Relaxed structures from a DFT study of an N vacancy near the interface of SiO2 on Si3N4

They can include metastable forms and reference structures, such as a clean host or a free molecule. Learned potentials proposed many of the starting structures, and made any amorphous part.

A periodic cell (H11N80O75Si97, charge -1), relaxed in r2SCAN:
263
Lattice="11.3 0 0 0 11.3 0 0.0291 0.0511 25.4063" pbc="T T T"
O 6.23 10.267 0.025
Si 6.884 8.786 0.217
Si 3.204 9.759 0.304
O 10.675 10.576 0.266
O 9.065 5.885 0.391
N 1.827 6.477 0.363
N 10.72 7.873 0.415
Si 9.763 2.116 0.604
N 4.206 8.44 0.823
O 11.169 2.906 0.912
N 1.689 9.252 0.885
O 5.03 6.013 0.983
Si 1.28 2.038 1.086
N 8.419 2.942 1.105
N 3.704 11.21 1.064
Si 5.448 11.024 1.197
Si 3.618 3.93 1.444
Si 10.022 6.631 1.426
N 6.204 1.16 1.471
Si 6.362 5.084 1.572
N 9.293 0.732 1.745
O 2.663 2.604 1.721
N 6.688 8.26 1.834
Si 10.702 11.099 1.846
Si 7.807 1.512 1.919
N 11.226 5.53 2.006
Si 1.541 6.152 1.985
N 5.171 3.724 2.078
N 0.739 0.89 2.219
N 2.721 5.013 2.39
Si 5.055 8.557 2.364
Si 8.079 3.791 2.586
Si 1.34 9.191 2.583
Si 5.602 2.199 2.756
N 5.205 10.197 2.756
Si 7.264 6.999 2.858
N 9.08 7.072 2.861
N 11.023 9.766 2.85
Si 3.745 11.103 2.869
H 10.294 9.068 2.952
N 1.483 7.555 3.104
N 7.23 2.385 3.338
Si 10.976 4.61 3.433
H 3.584 7.082 3.432
N 2.407 10.205 3.51
N 4.335 1.314 3.651
N 0.885 3.432 3.744
N 9.501 3.821 3.666
N 4.408 7.61 3.679
Si 0.714 1.705 3.826
Si 2.377 4.263 3.879
H 9.709 1.814 4.022
N 10.462 1.273 4.42
Si 9.593 6.693 4.484
N 11.117 6.004 4.628
N 6.804 7.452 4.588
Si 1.298 6.926 4.743
N 2.374 5.683 4.777
N 1.963 1.152 4.91
N 3.41 3.545 5.044
Si 3.53 1.884 5.106
H 7.447 2.357 5.131
N 8.363 5.529 5.057
Si 5.224 7.265 5.147
Si 1.896 10.726 5.087
Si 8.982 3.991 5.36
Si 10.27 0.299 5.749
N 0.326 10.407 5.658
N 9.248 7.746 5.834
N 8.038 2.676 5.914
Si 7.751 6.832 5.889
Si 3.293 5.012 5.982
N 4.848 5.702 6.017
N 1.82 7.714 6.236
N 3.055 10.147 6.248
H 10.781 5 6.302
N 8.911 10.666 6.258
H 5.544 10.681 6.396
N 10.117 4.286 6.591
N 5.042 8.294 6.58
N 4.168 1.535 6.693
Si 3.331 8.531 6.811
Si 9.274 9.06 6.868
Si 4.277 11.131 6.958
N 10.718 0.849 7.29
N 2.273 5.187 7.404
Si 5.781 5.28 7.416
N 6.997 6.552 7.393
Si 0.345 10.637 7.36
Si 7.449 2.481 7.505
N 6.047 3.546 7.632
Si 7.981 10.89 7.738
Si 1.808 6.804 7.756
Si 6.321 8.133 7.849
N 7.691 9.158 7.751
N 6.79 0.861 7.909
N 10.743 9.286 7.94
N 1.611 0.212 8.145
Si 4.658 2.557 8.079
N 0.563 3.165 8.236
Si 10.223 3.8 8.184
N 3.147 7.699 8.345
Si 0.508 1.5 8.385
N 8.903 2.717 8.478
Si 1.933 4.061 8.629
N 4.208 10.844 8.694
N 4.896 5.543 8.846
N 3.246 3.089 8.886
N 0.565 6.958 8.96
Si 5.655 0.376 9.227
N 8.872 11.179 9.186
Si 0.216 8.615 9.296
Si 4.287 7.014 9.439
Si 2.584 10.971 9.425
N 5.612 8.142 9.473
Si 9.386 1.486 9.577
N 10.199 4.852 9.552
H 5.276 4.984 9.602
N 5.089 1.865 9.706
N 1.674 9.556 9.869
N 11.074 1.294 9.963
H 9.313 4.896 10.034
N 1.67 4.811 10.176
Si 0.214 5.731 10.195
N 6.457 10.656 10.301
Si 3.557 2.297 10.414
N 2.404 0.993 10.673
Si 8.044 11.19 10.67
Si 5.854 9.145 10.84
N 10.878 8.7 10.89
N 8.423 1.594 10.981
N 3.838 6.493 11.035
H 8.771 7.06 11.035
Si 2.898 5.02 11.349
Si 0.638 0.875 11.361
Si 1.151 9.223 11.462
N 3.652 3.479 11.716
N 11.135 6.253 11.835
Si 9.951 7.551 11.76
O 7.026 8.752 11.937
N 4.451 9.184 11.915
N 8.691 10.77 12.234
Si 3.742 7.645 12.311
N 0.926 10.687 12.278
N 2.011 8.019 12.401
Si 9.066 1.185 12.49
N 10.769 1.611 12.598
O 2.205 5.417 12.782
O 5.599 4.748 12.929
Si 1.123 6.617 12.929
Si 7.423 9.953 13.003
N 6.072 11.077 13.04
Si 4.514 3.549 13.254
N 9.602 8.175 13.318
Si 4.596 10.254 13.317
H 10.166 8.999 13.505
O 3.246 11.134 13.532
O 5.395 2.256 13.609
O 8.029 1.648 13.683
N 4.645 7.063 13.75
Si 1.681 10.755 13.799
Si 5.999 5.973 13.909
O 7.45 6.762 13.898
Si 6.495 1.156 13.967
Si 0.103 1.899 14.136
O 1.184 3.091 14.199
O 0.814 6.883 14.514
Si 8.408 7.956 14.521
O 0.901 0.575 14.629
O 3.591 3.762 14.621
O 1.496 9.433 14.684
N 7.562 9.456 14.655
N 4.838 9.559 14.907
O 10.251 2.193 15.212
Si 4.508 7.928 15.242
O 6.183 5.17 15.32
Si 2.242 3.297 15.426
O 6.381 0.541 15.483
Si 1.514 8.021 15.455
Si 6.278 10.199 15.645
O 3.037 7.63 15.824
O 9.123 7.772 15.958
O 2.434 1.87 16.235
O 5.624 7.41 16.331
O 1.522 4.354 16.482
Si 6.326 5.979 16.711
Si 10.242 1.99 16.809
O 10.499 5.781 16.82
O 0.814 8.23 16.888
O 8.752 1.535 17.169
Si 9.306 6.79 17.227
O 0.095 0.965 17.266
O 7.824 6.107 17.321
O 6.167 9.965 17.258
Si 1.702 0.894 17.367
Si 0.202 4.662 17.426
O 1.976 10.569 17.476
O 10.572 3.359 17.567
O 5.473 5.141 17.755
Si 1.222 9.249 18.101
O 4.703 2.794 18.358
Si 7.983 1.792 18.559
O 7.29 3.26 18.587
O 9.678 7.504 18.646
Si 5.85 10.768 18.643
O 6.842 0.709 18.729
O 2.278 1.574 18.724
Si 5.812 3.918 18.744
O 11.092 9.709 18.72
O 4.391 0.159 18.767
O 0.556 5.109 18.924
Si 3.845 1.649 19.125
O 2.097 8.399 19.198
Si 9.99 8.838 19.538
O 9.064 1.507 19.715
O 8.569 9.56 19.774
O 6.053 9.838 19.96
O 5.752 4.627 20.187
O 3.848 6.556 20.2
Si 0.733 4.974 20.53
Si 2.52 7.466 20.487
O 3.949 2.132 20.658
O 1.849 3.815 20.71
O 1.325 6.442 20.94
Si 7.396 9.822 20.885
O 10.636 8.719 21.029
Si 4.852 5.623 21.099
Si 9.009 0.979 21.248
O 10.666 4.551 21.35
Si 3.142 3.251 21.505
O 7.708 11.31 21.507
O 10.287 0.043 21.559
O 2.916 8.441 21.726
O 3.997 4.55 21.969
O 5.792 6.553 21.997
O 7.307 8.684 22.031
O 9.022 2.378 22.056
Si 10.876 9.94 22.11
O 1.153 10.243 22.326
Si 10.051 3.552 22.534
O 2.672 2.435 22.786
Si 6.82 7.391 22.931
Si 2.213 9.198 22.966
O 11.325 2.728 23.075
O 8.061 6.425 23.329
O 10.159 9.452 23.462
Si 1.475 2.94 23.722
O 9.261 4.281 23.744
O 1.58 4.608 23.796
O 1.297 8.141 23.791
O 3.772 6.551 24.083
O 3.218 9.857 24.055
N 6.147 7.834 24.436
Si 8.284 5.331 24.542
H 9.79 1.638 24.651
Si 2.652 5.498 24.654
O 1.641 1.879 24.932
Si 10.007 9.297 25.065
Si 4.78 7.175 25.245
O 3.491 4.26 25.279
O 6.922 4.921 25.311
O 8.458 9.065 25.319
Si 1.088 7.979 25.386

A periodic cell (H11N80O75Si97, charge +2, net moment 1 μB), relaxed in r2SCAN:
263
Lattice="11.3 0 0 0 11.3 0 0.0291 0.0511 25.4063" pbc="T T T"
O 8.458 8.908 0.041
O 6.275 10.134 0.102
Si 6.908 8.651 0.2
N 1.817 6.435 0.326
Si 3.229 9.683 0.291
O 10.597 10.571 0.294
N 10.725 7.834 0.387
O 8.904 5.891 0.454
Si 9.676 2.17 0.606
N 4.217 8.308 0.818
O 11.1 2.905 0.912
O 5.175 5.916 0.893
N 1.697 9.213 0.869
Si 1.181 1.987 1.043
Si 6.225 4.673 1.079
N 3.772 11.104 1.09
N 8.329 3.007 1.17
Si 3.498 3.807 1.345
Si 5.498 10.887 1.266
Si 10.02 6.615 1.375
N 6.273 0.997 1.618
O 2.568 2.522 1.692
N 9.281 0.807 1.799
N 5.102 3.485 1.768
Si 1.546 6.121 1.946
N 6.663 8.022 1.851
Si 10.659 11.093 1.858
Si 7.798 1.555 2.021
N 11.2 5.519 1.979
N 0.691 0.865 2.217
N 2.725 4.949 2.34
Si 4.998 8.395 2.373
Si 7.977 3.902 2.605
Si 1.327 9.161 2.562
Si 5.537 2.111 2.732
N 11.007 9.746 2.844
N 5.21 10.024 2.801
H 10.302 9.027 2.941
Si 3.76 10.996 2.886
N 9.185 7.145 2.96
N 1.495 7.518 3.069
Si 7.538 7.474 3.123
N 7.11 2.543 3.348
Si 10.968 4.601 3.403
H 3.729 6.77 3.485
N 2.394 10.155 3.511
N 4.321 1.232 3.646
N 9.426 3.912 3.629
N 0.862 3.422 3.732
N 4.458 7.439 3.703
Si 0.702 1.687 3.816
H 9.67 1.648 3.917
Si 2.378 4.229 3.852
N 10.451 1.302 4.449
N 11.192 5.956 4.634
Si 9.704 6.676 4.619
N 2.447 5.66 4.732
Si 1.371 6.906 4.715
N 6.884 7.448 4.687
N 1.949 1.131 4.895
N 3.434 3.506 4.991
Si 3.521 1.841 5.107
Si 1.889 10.7 5.086
H 7.357 2.411 5.177
N 8.468 5.532 5.218
Si 5.247 7.205 5.206
Si 8.997 3.926 5.357
N 0.323 10.389 5.661
Si 10.278 0.292 5.761
N 8.015 2.666 5.922
N 9.319 7.749 5.914
Si 3.329 4.97 5.958
N 4.899 5.654 6.025
Si 7.844 6.834 6.039
H 10.938 4.81 6.248
N 1.851 7.693 6.205
N 3.066 10.135 6.237
N 8.918 10.665 6.273
H 5.545 10.659 6.413
N 10.211 4.165 6.55
N 5.062 8.267 6.582
N 4.171 1.521 6.685
Si 3.34 8.523 6.808
Si 9.318 9.088 6.934
Si 4.278 11.12 6.974
N 10.746 0.859 7.278
N 2.278 5.159 7.361
Si 0.373 10.641 7.365
Si 7.439 2.468 7.531
Si 5.789 5.253 7.468
N 7.001 6.544 7.46
N 6.045 3.528 7.649
Si 1.815 6.788 7.736
N 7.704 9.148 7.759
Si 7.976 10.892 7.755
N 6.787 0.854 7.916
Si 6.328 8.137 7.907
N 10.768 9.307 7.966
N 1.63 0.213 8.15
Si 4.651 2.535 8.095
Si 10.207 3.801 8.214
N 0.547 3.176 8.251
N 3.157 7.679 8.327
Si 0.518 1.487 8.399
N 8.899 2.719 8.479
Si 1.955 4.075 8.635
N 4.21 10.83 8.698
N 3.234 3.067 8.88
N 4.879 5.531 8.865
N 0.571 6.955 8.928
N 8.878 11.189 9.191
Si 5.651 0.361 9.25
Si 0.243 8.61 9.315
Si 2.591 10.967 9.448
N 10.182 4.892 9.524
Si 4.281 7.01 9.469
N 5.602 8.142 9.492
Si 9.381 1.495 9.604
H 5.23 4.965 9.632
N 5.08 1.853 9.709
N 1.694 9.542 9.871
N 11.082 1.306 9.96
H 9.315 4.911 10.044
N 1.675 4.819 10.161
Si 0.219 5.748 10.195
N 6.471 10.638 10.292
Si 3.555 2.295 10.437
N 2.398 0.994 10.673
Si 8.046 11.185 10.697
N 10.894 8.692 10.891
Si 5.855 9.143 10.878
N 8.422 1.594 10.993
N 3.828 6.491 11.045
H 8.775 7.071 11.023
Si 0.638 0.871 11.394
Si 2.897 5.015 11.368
Si 1.166 9.212 11.482
N 3.657 3.479 11.713
N 11.137 6.253 11.821
Si 9.946 7.553 11.77
O 7.042 8.749 11.94
N 4.449 9.182 11.923
N 8.701 10.767 12.241
Si 3.749 7.64 12.338
N 0.94 10.682 12.277
N 2.014 8.003 12.4
Si 9.072 1.184 12.513
N 10.777 1.613 12.596
O 2.186 5.399 12.782
O 5.599 4.75 12.923
Si 1.118 6.609 12.942
Si 7.434 9.944 13.025
N 6.083 11.069 13.036
Si 4.529 3.547 13.268
N 9.604 8.172 13.322
Si 4.603 10.255 13.339
H 10.194 8.969 13.539
O 3.25 11.136 13.528
O 5.404 2.245 13.588
O 8.034 1.643 13.692
N 4.646 7.057 13.756
Si 1.69 10.75 13.817
Si 6.007 5.967 13.918
O 7.452 6.762 13.891
Si 6.498 1.149 13.977
Si 0.111 1.9 14.148
O 1.212 3.072 14.178
O 0.805 6.878 14.517
Si 8.412 7.943 14.536
O 0.886 0.559 14.629
O 3.603 3.759 14.619
O 1.507 9.414 14.671
N 7.569 9.447 14.666
N 4.844 9.551 14.914
O 10.258 2.204 15.211
O 6.192 5.163 15.322
Si 4.508 7.92 15.257
Si 2.253 3.284 15.424
O 6.38 0.531 15.485
Si 1.513 8.012 15.466
Si 6.285 10.189 15.66
O 3.035 7.616 15.827
O 9.136 7.763 15.962
O 2.443 1.857 16.226
O 5.632 7.402 16.331
O 1.522 4.344 16.46
Si 6.334 5.971 16.717
Si 10.249 1.986 16.813
O 10.51 5.78 16.834
O 0.806 8.234 16.888
O 8.765 1.514 17.171
Si 9.313 6.784 17.239
O 0.103 0.96 17.257
O 7.83 6.105 17.329
O 6.176 9.95 17.266
Si 1.709 0.889 17.365
Si 0.212 4.652 17.416
O 1.987 10.564 17.468
O 10.577 3.354 17.574
O 5.476 5.135 17.757
Si 1.231 9.251 18.097
O 4.705 2.779 18.348
Si 7.987 1.78 18.553
O 7.297 3.247 18.569
Si 5.851 10.76 18.643
O 6.852 0.692 18.742
O 2.282 1.569 18.723
Si 5.818 3.898 18.724
O 9.681 7.508 18.657
O 11.112 9.712 18.738
O 4.392 0.144 18.763
O 0.607 5.096 18.907
Si 3.851 1.635 19.115
O 2.111 8.389 19.185
Si 10 8.844 19.537
O 9.063 1.514 19.726
O 8.585 9.577 19.788
O 6.052 9.828 19.964
O 5.757 4.589 20.182
O 3.875 6.556 20.206
Si 0.766 4.962 20.506
Si 2.536 7.457 20.461
O 3.964 2.11 20.656
O 1.857 3.789 20.737
O 1.354 6.426 20.94
Si 7.397 9.84 20.871
O 10.638 8.736 21.045
Si 4.865 5.592 21.078
Si 8.987 0.994 21.253
O 10.687 4.544 21.32
Si 3.168 3.228 21.499
O 7.695 11.317 21.524
O 10.268 0.07 21.612
O 2.916 8.445 21.708
O 4.005 4.54 21.977
O 5.829 6.5 21.995
O 7.308 8.698 22.035
O 8.983 2.406 22.068
Si 10.86 9.956 22.114
O 1.135 10.254 22.388
Si 10.084 3.535 22.473
O 2.714 2.422 22.807
Si 6.859 7.372 22.862
Si 2.211 9.185 22.941
O 11.319 2.643 23.002
O 8.145 6.46 23.291
O 10.124 9.445 23.472
Si 1.451 2.883 23.66
O 9.415 4.31 23.757
O 1.505 4.564 23.767
O 1.3 8.109 23.767
O 3.764 6.492 24.049
O 3.248 9.782 24.059
Si 8.357 5.325 24.435
N 6.184 7.74 24.417
Si 2.593 5.461 24.573
H 9.628 1.687 24.659
O 1.556 1.835 24.903
O 6.938 4.695 24.974
Si 10.001 9.274 25.055
O 3.443 4.232 25.21
Si 4.792 7.096 25.17
Si 1.096 7.947 25.349

A periodic cell (H11N80O75Si97, charge +3), relaxed in r2SCAN:
263
Lattice="11.3 0 0 0 11.3 0 0.0291 0.0511 25.4063" pbc="T T T"
Si 5.54 4.499 0.35
N 1.88 6.461 0.33
Si 6.927 8.595 0.284
Si 3.234 9.743 0.307
O 6.426 10.139 0.265
O 10.418 10.59 0.344
O 8.814 5.876 0.411
N 10.746 7.805 0.387
Si 9.553 2.342 0.641
O 5.181 6.003 0.735
O 11.053 2.944 0.829
N 4.221 8.386 0.846
N 1.677 9.265 0.847
Si 1.047 1.934 0.963
N 3.829 11.141 1.103
N 8.247 3.24 1.271
Si 3.395 3.761 1.348
Si 9.978 6.58 1.349
Si 5.568 10.915 1.348
O 2.468 2.498 1.491
N 5.03 3.468 1.642
N 6.289 1.065 1.701
N 9.229 0.988 1.846
N 11.194 5.489 1.935
Si 1.51 6.13 1.931
N 6.659 7.878 1.88
Si 10.54 11.148 1.884
Si 7.758 1.754 2.108
N 0.616 0.884 2.207
N 2.685 4.926 2.314
Si 5.07 8.403 2.408
Si 1.279 9.201 2.539
Si 5.493 2.185 2.742
Si 7.926 4.143 2.743
N 10.945 9.774 2.837
Si 7.424 6.757 2.946
N 9.161 7.032 2.905
H 10.245 9.044 2.918
N 5.228 10.046 2.854
Si 3.763 11.005 2.886
N 1.476 7.539 3.044
N 6.997 2.751 3.396
Si 10.956 4.614 3.396
H 3.595 6.936 3.485
N 2.367 10.181 3.486
N 4.269 1.292 3.62
N 0.856 3.426 3.713
N 9.445 3.886 3.666
N 4.427 7.46 3.707
Si 0.68 1.696 3.808
H 9.666 1.64 3.905
Si 2.352 4.242 3.861
N 10.439 1.314 4.461
N 11.187 5.982 4.617
Si 9.693 6.716 4.551
N 6.847 7.162 4.605
N 2.441 5.68 4.714
Si 1.354 6.924 4.696
N 1.924 1.137 4.893
N 3.397 3.514 5
Si 3.492 1.85 5.11
Si 1.876 10.705 5.072
H 7.349 2.457 5.198
Si 5.236 7.116 5.172
N 8.56 5.503 5.283
Si 9.056 3.881 5.377
N 0.314 10.385 5.655
Si 10.268 0.292 5.761
N 9.256 7.782 5.845
N 8.036 2.648 5.937
Si 3.285 4.971 5.968
Si 7.819 6.801 5.999
N 4.854 5.623 6.055
N 1.848 7.7 6.194
N 3.076 10.138 6.208
H 10.954 4.834 6.263
N 8.907 10.674 6.274
H 5.548 10.63 6.432
N 10.247 4.17 6.574
N 5.069 8.218 6.55
N 4.169 1.517 6.675
Si 3.344 8.524 6.77
Si 9.294 9.085 6.904
Si 4.277 11.118 6.969
N 10.742 0.854 7.276
N 2.241 5.169 7.361
N 7.001 6.527 7.448
Si 0.363 10.632 7.358
Si 7.447 2.467 7.54
Si 5.784 5.241 7.476
N 6.05 3.521 7.648
Si 1.803 6.803 7.729
N 7.699 9.146 7.755
Si 7.972 10.887 7.755
N 6.789 0.852 7.923
Si 6.341 8.116 7.9
N 10.751 9.298 7.952
N 1.626 0.202 8.141
Si 4.651 2.533 8.089
Si 10.215 3.804 8.239
N 0.547 3.168 8.268
N 3.163 7.694 8.309
Si 0.516 1.48 8.397
N 8.906 2.72 8.488
Si 1.946 4.077 8.639
N 4.205 10.829 8.693
N 3.235 3.076 8.87
N 4.874 5.53 8.87
N 0.571 6.963 8.93
N 8.873 11.186 9.193
Si 5.646 0.358 9.251
Si 0.227 8.614 9.308
Si 2.591 10.97 9.44
N 10.182 4.902 9.539
Si 4.284 7.013 9.465
N 5.606 8.14 9.482
Si 9.382 1.493 9.608
H 5.216 4.967 9.643
N 5.075 1.852 9.703
N 1.693 9.538 9.862
N 11.079 1.289 9.957
H 9.312 4.928 10.055
N 1.673 4.827 10.163
Si 0.22 5.757 10.2
N 6.467 10.638 10.291
Si 3.554 2.303 10.431
N 2.394 1 10.663
Si 8.041 11.186 10.702
N 10.897 8.697 10.894
Si 5.859 9.139 10.871
N 8.42 1.593 10.993
N 3.824 6.5 11.041
H 8.773 7.081 11.029
Si 0.637 0.876 11.393
Si 2.897 5.021 11.369
Si 1.172 9.212 11.48
N 3.659 3.488 11.707
N 11.14 6.271 11.824
Si 9.941 7.563 11.779
O 7.043 8.747 11.938
N 4.451 9.184 11.913
N 8.701 10.768 12.243
Si 3.752 7.646 12.337
N 0.952 10.687 12.269
N 2.018 8.008 12.4
Si 9.074 1.187 12.514
N 10.78 1.617 12.592
O 2.19 5.409 12.785
O 5.602 4.759 12.929
Si 1.122 6.617 12.95
Si 7.433 9.943 13.024
N 6.085 11.072 13.03
Si 4.531 3.553 13.265
N 9.6 8.182 13.33
Si 4.603 10.262 13.324
O 3.253 11.143 13.524
O 5.404 2.247 13.571
H 10.206 8.963 13.563
O 8.035 1.649 13.688
N 4.651 7.067 13.757
Si 1.693 10.761 13.818
Si 6.011 5.968 13.93
O 7.454 6.767 13.904
Si 6.499 1.157 13.968
Si 0.113 1.914 14.144
O 1.215 3.083 14.17
O 0.806 6.893 14.52
Si 8.412 7.948 14.549
O 0.885 0.57 14.623
O 3.607 3.766 14.613
O 1.513 9.423 14.665
N 7.555 9.448 14.668
N 4.846 9.555 14.901
O 10.257 2.223 15.202
O 6.184 5.171 15.338
Si 4.508 7.922 15.263
Si 2.255 3.298 15.419
O 6.374 0.542 15.477
Si 1.513 8.027 15.472
Si 6.279 10.205 15.663
O 3.036 7.628 15.83
O 9.145 7.787 15.97
O 2.437 1.873 16.224
O 5.639 7.418 16.331
O 1.531 4.368 16.448
Si 6.343 5.987 16.73
Si 10.243 2.016 16.807
O 10.529 5.814 16.846
O 0.805 8.261 16.889
O 8.751 1.567 17.16
Si 9.324 6.808 17.248
O 0.092 0.982 17.252
O 7.844 6.122 17.325
O 6.146 9.973 17.263
Si 1.698 0.915 17.368
Si 0.227 4.674 17.412
O 1.984 10.593 17.472
O 10.585 3.383 17.564
O 5.49 5.172 17.79
Si 1.226 9.28 18.098
O 4.697 2.815 18.357
Si 7.983 1.807 18.552
O 7.292 3.274 18.61
Si 5.833 10.795 18.637
O 6.844 0.719 18.721
O 2.265 1.61 18.724
O 9.684 7.534 18.667
O 11.11 9.743 18.739
O 4.377 0.184 18.768
Si 5.813 3.925 18.751
O 0.642 5.1 18.906
Si 3.834 1.674 19.116
O 2.102 8.413 19.186
Si 9.994 8.879 19.538
O 9.071 1.514 19.71
O 8.581 9.622 19.763
O 6.038 9.859 19.952
O 5.721 4.6 20.218
O 3.831 6.551 20.215
Si 0.746 5 20.507
Si 2.514 7.486 20.466
O 3.938 2.151 20.661
O 1.822 3.828 20.816
Si 7.39 9.875 20.844
O 1.321 6.466 20.952
Si 4.833 5.617 21.097
O 10.622 8.776 21.05
Si 8.98 1.013 21.242
O 10.648 4.598 21.299
O 7.681 0.048 21.508
Si 3.15 3.249 21.528
O 10.256 0.1 21.643
O 2.914 8.476 21.704
O 8.959 2.437 22.038
O 3.987 4.562 22.031
O 5.778 6.559 21.999
O 7.316 8.726 21.995
Si 10.855 9.983 22.13
Si 10.044 3.576 22.435
O 1.134 10.281 22.398
O 2.716 2.411 22.833
Si 6.821 7.442 22.846
Si 2.215 9.215 22.942
O 11.299 2.715 22.964
O 8.068 6.48 23.281
O 10.154 9.456 23.498
Si 1.417 2.799 23.664
O 9.362 4.336 23.724
O 1.321 8.116 23.761
O 1.598 4.441 24.009
O 3.75 6.578 23.989
O 3.255 9.807 24.068
Si 8.277 5.323 24.386
N 6.147 7.865 24.379
Si 2.659 5.513 24.569
H 9.38 1.86 24.704
O 6.793 4.566 24.718
O 1.407 1.667 24.834
Si 4.753 7.262 25.113
Si 9.979 9.244 25.071
O 3.775 4.33 25.189
Si 1.111 7.967 25.343
O 8.497 8.787 25.402
